Relaxed structures: amorphous Al91Mg9 oxynitride with 16% N

A learned potential made each cell by melting and quenching, and DFT then relaxed it at 0 K.

A cell of the glass, with its volume free (Al39Mg4N9O49), relaxed in r2SCAN+rVV10:
101
Lattice="10.473 0 0 0 10.473 0 0 0 10.473" pbc="T T T"
Al 2.479 8.581 0.051
N 4.276 9.215 0.118
N 1.061 9.894 0.122
O 5.989 6.556 0.463
N 9.43 1.806 0.662
O 5.673 1.866 0.829
O 3.136 6.947 0.795
Mg 8.031 0.244 0.876
O 2.323 1.927 0.894
Al 1.115 5.195 0.929
Mg 3.998 0.623 1.026
Al 0.753 1.025 1.137
Al 4.695 7.679 1.098
O 9.017 8.94 1.18
O 10.045 4.538 1.506
N 0.536 6.92 1.512
Al 0.347 8.873 1.605
Al 9.05 3.16 1.882
O 7.416 3.912 1.878
O 4.895 4.358 2.037
Al 6.315 5.677 2.113
Al 5.978 2.98 2.159
O 7.902 6.688 2.195
O 2.195 8.728 2.229
O 2.201 5.042 2.354
Al 9.633 6.104 2.403
Al 2.232 6.916 2.394
O 5.086 7.061 2.686
N 0.572 0.172 2.775
Al 8.247 8.759 2.762
O 8.097 0.069 2.921
O 3.779 0.42 2.933
Al 3.471 4.186 3.158
Al 2.27 10.072 3.375
O 9.318 2.521 3.615
O 9.595 7.913 3.61
Al 9.559 0.705 3.713
O 5.743 2.567 3.872
O 2.987 2.692 3.931
O 9.147 5.307 3.933
O 7.112 8.297 3.989
O 6.459 5.518 4.098
O 2.809 6.977 4.114
Al 7.867 6.577 4.209
Al 4.494 1.354 4.25
Al 4.614 6.561 4.306
O 4.242 4.843 4.637
Al 9.111 3.811 4.872
Al 5.922 4.026 5.044
O 5.283 10.36 5.044
N 2.411 9.602 5.225
O 9.766 10.125 5.242
Al 9.526 8.339 5.322
Al 6.362 9.06 5.349
Al 2.145 7.748 5.543
Al 2.472 2.595 5.601
O 5.186 7.661 5.593
O 7.583 3.593 5.768
O 8.328 7.114 5.837
O 1.041 1.624 5.905
O 3.827 1.539 5.993
Al 0.902 10.365 6.022
O 10.238 4.103 6.14
O 0.482 7.749 6.104
Al 3.896 10.265 6.188
O 5.461 3.937 6.81
O 7.351 9.326 6.767
O 2.934 6.967 6.921
O 2.465 3.709 6.984
Al 4.533 7.607 7.232
Mg 0.615 2.813 7.395
Al 7.699 7.232 7.509
Al 7.102 3.852 7.611
Al 9.687 4.96 7.58
O 4.406 9.401 7.634
O 0.946 9.65 7.635
O 7.994 5.431 7.734
Al 4.009 3.906 7.76
O 0.497 6 8.04
Al 0.368 7.861 8.021
Al 8.2 9.779 8.28
N 5.961 7.363 8.357
O 9.409 0.623 8.525
N 9.048 8.092 8.483
O 9.619 3.497 8.557
Al 2.195 5.999 8.585
O 7.22 2.274 8.67
O 3.914 5.453 8.674
O 1.374 1.77 8.863
Al 0.633 0.182 9.002
O 4.074 2.703 9.13
O 1.827 7.657 9.16
Al 5.479 9.188 9.169
Al 8.923 2.135 9.349
O 6.204 4.324 9.319
Al 5.509 5.903 9.369
Al 5.792 2.652 9.708
N 7.07 9.828 9.741
Al 2.39 2.795 9.855
O 1.826 4.519 9.916
Mg 8.029 7.97 10.284

A cell of the glass, with its volume free (Al40Mg4N10O49), relaxed in r2SCAN+rVV10:
103
Lattice="10.4421 0 0 0 10.4421 0 0 0 10.4421" pbc="T T T"
O 0.101 1.551 0.065
Al 5.335 2.155 0.29
Al 1.016 3.064 0.282
O 9.783 3.888 0.291
O 8.45 0.258 0.38
O 8.951 6.283 0.476
O 2.09 10.069 0.617
Al 8.896 2.158 0.682
Al 7.228 6.888 0.689
O 6.828 4.998 0.826
O 0.974 6.511 0.861
O 3.577 5.048 1.055
Al 9.919 7.806 1.058
O 8.138 8.222 1.469
N 5.599 9.705 1.619
Al 7.487 9.8 1.626
Al 5.268 5.225 1.693
O 4.506 2.211 1.876
Mg 8.688 4.667 1.912
Al 2.362 6.144 1.88
O 5.77 6.879 1.93
O 1.6 3.009 2.037
O 3.103 7.76 2.092
Al 2.052 9.243 2.123
O 9.154 2.583 2.328
Al 4.807 8.208 2.547
N 0.333 8.725 2.581
Al 4.821 0.644 2.721
Al 3.277 3.465 2.838
O 3.177 10.358 2.999
Al 0.237 2.521 3.128
O 8.111 10.376 3.132
O 4.983 4.396 3.209
O 9.846 5.883 3.152
O 2.417 5.114 3.354
O 0.615 0.855 3.684
O 7.746 4.431 3.692
Al 10.438 7.364 3.836
Al 9.736 9.966 3.761
Al 2.271 0.676 4.318
O 3.198 2.329 4.33
O 4.692 8.257 4.279
N 5.656 0.838 4.357
Al 6.224 4.728 4.448
O 0.083 3.615 4.457
Al 9.251 4.831 4.489
O 9.235 8.385 4.607
Al 7.301 0.062 4.738
O 1.346 7.112 4.999
Al 2.314 5.566 5.082
O 6.595 6.356 5.153
Al 4.781 2.125 5.348
O 8.95 0.452 5.389
Al 5.056 7.084 5.506
Mg 4.657 9.797 5.505
O 3.934 5.818 5.575
Al 7.964 7.588 5.584
O 5.961 3.487 5.717
O 9.056 6.07 5.734
O 6.857 9.048 5.665
N 2.47 9.856 5.653
Al 1.585 8.392 6.23
Mg 0.375 3.236 6.295
O 1.605 4.733 6.501
O 0.865 1.435 6.635
O 8.914 3.708 6.622
Al 9.954 0.274 6.801
N 4.146 1.234 6.816
Al 2.424 0.651 7.037
Al 7.228 3.309 6.969
O 0.06 8.982 6.992
O 5.135 7.732 7.194
Al 8.838 5.422 7.383
O 8.142 7.551 7.493
O 6.796 1.819 7.732
O 2.21 7.488 7.688
Al 1.643 5.63 8.019
Al 5.29 0.862 8.126
O 7.306 4.693 8.19
Al 6.63 8.21 8.163
Al 3.911 7.198 8.349
Al 9.792 7.878 8.262
O 9.215 0.537 8.38
N 10.256 6.071 8.364
O 1.991 0.088 8.62
O 3.444 5.545 8.616
N 6.422 9.897 8.764
Al 7.608 0.852 9.109
Mg 1.92 8.759 9.529
O 1.468 4.568 9.632
O 3.874 8.373 9.639
Al 6.759 4.073 9.745
O 6.389 7.349 9.678
N 4.562 0.801 9.831
O 5.024 3.69 9.835
Al 3.324 4.257 9.831
N 10.297 8.645 9.844
Al 10.051 10.425 9.896
Al 2.772 0.852 10.01
O 2.608 2.585 10.073
Al 10.37 5.498 10.149
Al 5.167 9.504 10.167
N 7.223 2.366 10.313

A cell of the glass, with its volume free (Al39Mg4N9O49), relaxed in r2SCAN+rVV10:
101
Lattice="10.308 0 0 0 10.308 0 0 0 10.308" pbc="T T T"
N 6.716 4.827 0.225
O 3.863 5.57 0.166
Al 1.413 8.144 0.165
Al 7.726 3.221 0.486
Al 4.919 4.069 0.492
O 10.304 8.999 0.684
Al 6.497 0.791 0.812
O 2.589 0.51 0.889
Al 4.418 7.142 0.893
Al 0.934 1.301 1.033
O 6.172 2.505 1.214
O 9.236 3.522 1.345
N 2.766 7.924 1.444
O 7.343 9.664 1.45
O 4.953 0.124 1.763
Al 7.08 5.918 1.758
O 8.759 6.312 1.808
Al 9.083 9.531 1.814
Al 9.862 5.043 2.102
O 1.28 5.329 2.096
N 5.802 7.207 2.145
O 9.888 0.832 2.169
O 4.377 3.827 2.169
O 1.335 2.518 2.306
Al 3.312 9.615 2.251
Al 5.97 9.189 2.728
Mg 2.607 4.051 2.828
Al 2.039 6.76 2.771
Al 9.465 2.499 2.898
Al 5.885 3.168 2.854
O 7.727 2.181 3.133
O 6.781 4.704 3.154
O 9.151 8.865 3.433
Al 1.521 1.467 3.717
O 9.547 4.24 3.706
O 3.358 5.971 3.685
Al 4.834 7.002 3.723
N 4.374 8.772 3.668
N 2.026 10.056 3.653
O 0.949 7.32 4.026
Al 0.529 9.005 4.047
O 6.852 9.983 4.1
O 5.373 2.158 4.241
Al 7.036 1.437 4.546
O 2.612 2.689 4.525
Al 7.956 4.445 4.464
O 0.103 2.054 4.667
Al 3.293 9.388 4.934
Al 8.343 9.464 4.995
O 5.359 6.6 5.344
Al 4.07 2.176 5.382
O 10.164 9.771 5.439
O 7.394 3.138 5.465
O 8.235 5.809 5.502
Mg 10.241 6.241 5.462
Al 1.204 3.246 5.614
O 1.427 4.945 5.672
Mg 3.083 6.073 5.675
O 8.139 0.817 5.846
O 3.864 0.484 5.873
Al 6.914 6.769 6.145
O 2.738 8.169 6.078
O 7.877 8.291 6.283
Al 9.961 0.97 6.41
O 3.958 3.226 6.845
Al 7.494 2.365 7.006
N 1.16 2.179 7.094
O 5.893 1.52 7.281
N 0.142 7.186 7.298
Al 4.657 0.235 7.442
Al 1.826 7.782 7.522
O 5.256 8.906 7.609
O 6.208 6.246 7.728
O 9.004 2.032 7.769
Al 8.981 8.387 7.775
O 9.972 9.998 7.842
O 3.178 6.433 7.931
Al 2.708 2.687 8.127
Al 5.266 3.024 8.085
O 6.847 3.727 8.057
Al 4.796 7.222 8.097
O 3.272 0.868 8.422
Mg 1.399 0.257 8.554
Al 0.106 3.026 8.583
Al 9.994 6.134 8.731
O 1.728 4.019 8.841
O 9.332 4.492 8.8
Al 7.394 5.328 8.841
O 8.393 6.879 8.853
O 2.055 8.779 8.942
O 7.905 9.49 8.883
Al 9.039 0.69 9.105
Al 6.251 9.092 9.171
Al 2.48 5.482 9.391
N 4.187 2.897 9.551
O 5.474 0.287 9.668
N 0.338 1.564 9.707
O 1.065 6.455 9.85
O 5.228 7.761 9.759
O 7.866 1.552 10.149
Al 3.929 1.098 10.15

A cell of the glass, with its volume free (Al39Mg4N9O49), relaxed in r2SCAN+rVV10:
101
Lattice="10.5086 0 0 0 10.5086 0 0 0 10.5086" pbc="T T T"
N 4.569 10.031 0.048
O 3.556 2.877 0.143
Al 8.474 0.342 0.216
Al 1.986 1.955 0.414
Al 4.986 6.182 0.547
O 8.423 6.869 0.702
Al 2.849 9.83 0.732
O 0.544 6.807 0.792
N 10.165 10.352 0.836
O 3.306 6.604 0.913
O 5.994 7.61 0.916
Al 9.771 5.703 1.109
O 6.966 0.491 1.34
O 0.502 2.505 1.407
Al 5.178 0.563 1.512
Al 4.094 3.479 1.731
O 2.569 0.812 1.792
O 5.197 4.896 1.776
Mg 0.362 8.366 2.052
Al 7.533 7.634 2.159
O 2.897 8.9 2.191
O 4.965 2.122 2.341
Al 0.099 0.832 2.42
O 2.651 3.915 2.649
Al 3.059 7.234 2.598
N 9.875 4.874 2.713
Al 7.468 0.258 2.999
Al 0.783 3.733 3.059
O 9.203 7.832 3.08
O 6.928 9.053 3.213
O 9.1 0.481 3.308
Al 5.567 5.665 3.343
O 7.254 6.184 3.314
O 0.851 9.924 3.274
O 4.681 10.362 3.3
O 1.509 7.08 3.358
Al 2.6 10.239 3.353
N 4.576 7.202 3.615
O 0.737 2.022 3.76
Al 9.06 6.134 3.762
O 6.818 1.494 4.033
Al 5.369 8.803 4.033
Al 5.072 1.463 4.216
Al 3.076 3.909 4.448
Mg 9.893 9.463 4.452
O 4.587 4.896 4.637
O 3.591 2.281 4.714
N 1.427 4.549 4.918
Al 1.231 6.432 4.93
O 2.748 9.967 5.089
Al 0.25 1.821 5.425
Mg 8.084 1.788 5.393
N 9.767 6.228 5.493
Al 4.404 6.656 5.492
O 9.477 3.059 5.556
O 9.677 0.467 5.809
O 5.53 8.191 5.755
O 5.248 0.818 5.909
Al 10.33 4.519 5.856
O 2.69 7.072 5.86
O 0.448 8.47 5.999
Mg 3.195 1.038 6.233
Al 2.186 8.767 6.261
O 1.444 1.97 6.69
O 8.21 8.86 6.742
Al 9.603 7.608 6.758
O 4.895 5.908 7.076
Al 6.46 8.538 7.22
O 7.648 1.256 7.336
Al 8.959 10.454 7.32
Al 5.777 1.021 7.539
O 0.178 4.422 7.602
O 2.881 9.365 7.694
Al 1.453 3.222 7.914
O 3.138 3.848 8.007
O 3.927 1.331 8.098
N 7.713 4.542 8.153
Al 3.608 5.534 8.232
O 5.737 9.859 8.217
Al 6.289 5.672 8.271
O 9.443 6.95 8.441
O 10.086 9.883 8.46
Al 7.626 2.765 8.641
Al 9.374 5.14 8.565
O 5.894 2.477 8.697
N 6.607 7.436 8.712
O 2.262 6.368 8.783
Al 3.638 10.309 8.886
Al 4.218 2.843 9.002
O 1.069 2.725 9.534
O 4.942 5.273 9.506
Al 8.248 7.657 9.61
Al 0.602 9.995 9.82
O 2.163 0.484 9.867
N 8.624 1.962 9.895
Al 5.993 8.9 9.957
O 7.767 9.33 10.05
O 9.761 4.634 10.217
Al 1.926 6.99 10.319
O 1.806 8.731 10.286
Al 10.038 2.901 10.435

A cell of the glass, with its volume free (Al39Mg3N9O48), relaxed in r2SCAN+rVV10:
99
Lattice="10.274 0 0 0 10.274 0 0 0 10.274" pbc="T T T"
Al 3.042 9.25 0.05
O 2.556 2.737 0.13
O 5.333 3.244 0.096
Al 0.009 5.422 0.051
Al 7.741 6.676 0.101
O 9.645 7.206 0.252
Al 6.101 9.294 0.372
O 5.856 0.748 0.522
O 8.445 5.098 0.695
Al 2.834 6.413 0.793
O 4.513 8.63 0.868
O 7.964 2.521 1.073
N 9.732 0.066 1.175
N 7.447 8.252 1.228
N 1.352 5.353 1.326
Al 6.16 2.343 1.411
O 4.399 5.678 1.478
Al 9.326 8.516 1.46
Al 1.858 3.564 1.553
O 2.577 10.065 1.558
Al 1.097 0.595 1.928
O 0.575 2.326 1.9
Al 9.166 1.694 1.994
O 6.38 3.959 2.412
Al 7.933 4.803 2.428
O 2.735 7.384 2.454
Al 3.761 8.828 2.52
O 3.049 3.488 2.832
Al 1.262 6.463 2.835
Al 5.393 5.348 2.874
O 10.202 7.675 2.887
O 5.722 1.711 3.049
O 6.953 6.217 3.012
Al 6.992 7.955 3.022
O 9.159 4.394 3.499
O 5.331 8.447 3.465
Mg 3.899 1.95 3.644
O 0.927 0.536 3.694
O 8.579 1.54 3.651
O 3.602 10.168 3.916
O 1.423 5.305 4.184
O 8.16 8.605 4.159
Al 6.912 1.839 4.339
Al 2.998 4.464 4.347
O 4.545 5.453 4.396
Al 9.954 8.035 4.678
Al 10.01 1.377 4.83
Al 5.037 9.547 4.826
Al 2.019 10.007 4.803
Al 10.138 4.584 4.907
O 1.69 8.281 4.914
O 6.458 0.267 5.034
O 0.676 2.887 5.144
N 3.63 3.072 5.394
O 9.878 9.626 5.548
Al 8.073 9.869 5.516
O 9.785 6.529 5.655
O 6.71 2.839 5.817
O 8.766 1.34 6.147
Al 2.085 2.546 6.226
Al 4.613 5.657 6.202
N 2.09 0.723 6.325
Al 2.585 7.766 6.387
N 4.258 8.975 6.419
Al 5.056 2.893 6.542
O 9.247 4.221 6.503
N 2.922 6.022 6.557
O 7.333 8.88 6.735
O 5.898 6.673 6.887
Al 8.187 2.778 7.072
Al 3.548 0.213 7.346
Al 9.541 5.812 7.28
Al 5.722 8.36 7.318
Mg 0.565 10.066 7.335
O 5.22 4.432 7.377
O 4.691 1.568 7.588
O 1.678 8.479 7.679
O 1.933 3.489 7.758
Al 6.609 5.437 8.047
Al 2.256 5.285 8.064
Al 8.069 8.431 8.227
O 8.15 6.601 8.278
O 7.6 3.987 8.361
N 0.575 5.968 8.559
N 9.586 9.13 8.714
O 8.475 1.743 8.797
O 0.79 1.071 8.924
Al 0.664 7.802 9.007
O 6.396 8.671 8.974
O 3.493 10.271 9.073
Al 1.283 2.688 9.206
Al 9.537 0.469 9.542
O 3.34 5.503 9.497
Mg 4.396 1.706 9.611
O 6.205 5.916 9.723
Al 8.41 3.266 9.773
O 10.166 3.641 9.811
Al 4.845 4.895 10.227
O 2.034 7.844 10.203

A cell of the glass, with its volume free (Al37Mg4N9O46), relaxed in r2SCAN+rVV10:
96
Lattice="10.2373 0 0 0 10.2373 0 0 0 10.2373" pbc="T T T"
Al 8.266 4.657 0.041
Al 0.643 9.225 0.046
Mg 1.673 3.841 0.123
O 6.695 6.168 0.12
Mg 7.916 10.227 0.136
N 9.851 3.608 0.268
Al 4.991 6.503 0.377
O 4.837 0.671 0.498
Al 8.044 7.452 0.693
O 6.822 8.742 0.82
O 9.343 8.825 0.824
O 1.889 8.466 1.131
Al 5.228 9.277 1.181
Al 2.197 6.675 1.259
Al 3.792 1.821 1.355
O 7.275 3.858 1.42
O 3.862 6.21 1.652
O 7.485 0.94 2.015
Al 9.887 3.152 1.994
O 8.352 6.455 2.131
O 2.655 0.869 2.286
Al 6.611 2.415 2.275
O 10.03 1.428 2.444
O 4.837 2.747 2.399
O 1.416 3.376 2.549
Al 2.609 9.338 2.559
O 1.314 6.178 2.733
Al 7.555 5.067 2.753
N 4.436 8.918 2.829
Al 8.779 0.313 3.08
Mg 9.837 7.389 3.086
Al 1.378 1.627 3.204
O 9.004 4.04 3.226
Mg 4.55 6.386 3.431
O 8.528 8.828 3.495
O 1.13 9.333 3.536
Al 1.891 4.747 3.653
O 6.075 5.167 3.653
O 3.56 4.769 4.031
O 6.609 2.678 4.07
Al 4.99 3.669 4.058
Al 4.849 9.126 4.605
Al 9.49 4.468 4.832
O 9.291 6.18 4.758
N 8.742 0.713 4.955
N 1.476 1.544 4.978
Al 8.134 9.193 5.138
O 0.996 4.428 5.197
O 4.504 7.361 5.155
Al 1.344 9.773 5.247
Al 7.599 2.068 5.359
O 4.321 2.673 5.486
N 3.331 9.748 5.508
O 1.354 7.781 5.621
O 6.38 9.393 5.601
Al 3.147 1.356 5.746
O 8.897 3.193 5.83
Al 10.141 1.622 6.073
Al 10.134 6.918 6.073
Al 3 8.008 6.064
O 8.996 8.224 6.349
Al 5.121 6.604 6.655
N 0.542 0.014 6.881
O 6.88 1.603 6.909
O 5.31 4.852 6.883
Al 1.063 4.139 7.011
Al 4.219 3.427 7.167
Al 6.564 10.078 7.324
O 0.257 5.754 7.398
O 3.062 1.743 7.489
O 2.734 4.434 7.508
O 6.464 7.037 7.622
N 3.57 7.336 7.616
Al 9.551 9.216 7.722
N 0.419 2.584 7.769
Al 1.491 0.956 8.185
O 5.061 10.066 8.189
O 7.962 9.656 8.304
Al 6.873 2.587 8.407
O 5.134 2.641 8.541
Al 6.29 5.56 8.549
Al 3.083 5.828 8.566
O 7.444 4.234 8.709
Al 3.899 8.808 8.698
O 0.353 8.213 8.795
Al 4.056 1.24 9.037
Al 0.279 6.457 9.06
O 2.675 10.056 9.06
Al 9.666 2.224 9.316
O 4.616 5.412 9.304
O 7.96 1.772 9.479
O 0.298 0.647 9.647
N 1.804 5.862 9.886
O 9.017 6.261 9.865
O 2.982 2.412 10.166
O 4.452 8.147 10.218
